Relaxed surfaces of NbPO5 (P4/n)

Miller indices refer to the conventional cell with roughly a = 6.4 Å, c = 4.1 Å. A slab's termination, or an adsorbate's site, needn't be the most stable one. Unless it was free, the lattice is the bulk crystal's, which may come from another functional.

A (100) slab (4 Nb, 20 O and 4 P atoms), relaxed in r2SCAN:
28
Lattice="4.1034 0 0 0 6.4195 0 0 0 26.8989" pbc="T T F"
O 1.031 4.839 7.234
P 1.898 4.81 8.402
O 2.807 3.508 8.477
O 2.8 6.115 8.538
O 0.757 1.601 8.551
Nb 3.109 1.606 8.779
O 1.186 4.771 9.813
O 2.992 1.656 10.674
Nb 0.913 4.814 11.719
O 1.18 0.368 11.764
O 3.256 4.815 11.77
P 2.056 1.6 11.922
O 1.188 2.847 11.89
O 2.914 1.534 13.161
O 1.189 4.885 13.738
O 2.915 3.572 15.009
P 2.048 4.82 14.977
O 0.847 1.604 15.129
O 2.924 6.052 15.135
Nb 3.19 1.606 15.18
O 1.112 4.763 16.225
O 2.917 1.649 17.086
Nb 0.994 4.813 18.12
O 3.346 4.819 18.348
O 1.303 0.305 18.361
O 1.296 2.912 18.422
P 2.205 1.609 18.497
O 3.072 1.581 19.665

A (121) slab (10 Nb, 50 O and 10 P atoms), relaxed in r2SCAN:
70
Lattice="7.6189 0 0 -3.1989 9.4353 0 0 0 26.3522" pbc="T T F"
O 0.72 1.32 6.894
O 3.821 1.357 7.081
O 3.016 6.067 7.368
O -1.751 7.388 7.825
P 0.038 0.858 8.079
O 6.168 0.834 8.222
Nb 4.299 1.622 8.669
O 0.617 7.193 8.738
Nb 2.433 6.499 8.897
P -0.912 7.01 8.955
O 2.631 2.59 9.158
O 0.731 0.484 9.349
O -1.015 5.492 9.417
O 5.367 3.101 9.55
O 3.625 7.633 9.716
O 4.068 0.216 10.037
O 2.299 4.89 10.019
O 0.465 3.239 10.237
P 1.987 3.415 10.267
O -1.275 7.744 10.302
Nb -1.277 4.125 10.712
Nb -2.793 8.712 11.011
O 6.202 0.169 11.359
P 1.508 9.33 11.407
O 2.557 2.981 11.615
O 4.803 5.032 11.551
O 1.234 7.851 11.709
O 1.306 0.459 12.033
O -0.059 5.383 12.06
O 6.282 2.881 12.323
O 4.508 7.336 12.401
O 4.038 0.769 12.478
O 2.674 5.676 12.689
P 4.192 5.867 12.691
Nb 0.902 6.473 13.114
Nb 2.529 1.828 13.238
P -0.761 2.435 13.661
O 0.757 2.626 13.663
O -0.607 7.532 13.874
O 6.542 0.965 13.951
O 4.768 5.42 14.029
O 3.49 2.918 14.292
O 2.125 7.842 14.319
O 2.198 0.45 14.643
O 0.874 5.321 14.737
O 6.247 3.269 14.801
P -1.276 8.407 14.946
O 4.848 8.132 14.993
Nb 3.025 9.025 15.341
Nb 4.708 4.177 15.64
O 4.706 0.558 16.05
P 1.444 4.887 16.085
O 2.966 5.063 16.115
O 1.132 3.412 16.333
O -0.637 8.086 16.316
O -0.194 0.669 16.637
O 5.683 5.201 16.802
O 4.446 2.809 16.935
O 2.701 7.818 17.003
O 0.8 5.711 17.195
P 4.343 1.291 17.397
Nb 0.998 1.803 17.456
O 2.814 1.109 17.614
Nb -0.868 6.679 17.683
O 4.882 7.468 18.13
P 3.393 7.444 18.273
O 5.182 0.914 18.527
O 0.415 2.234 18.984
O -0.39 6.945 19.271
O 2.711 6.982 19.458
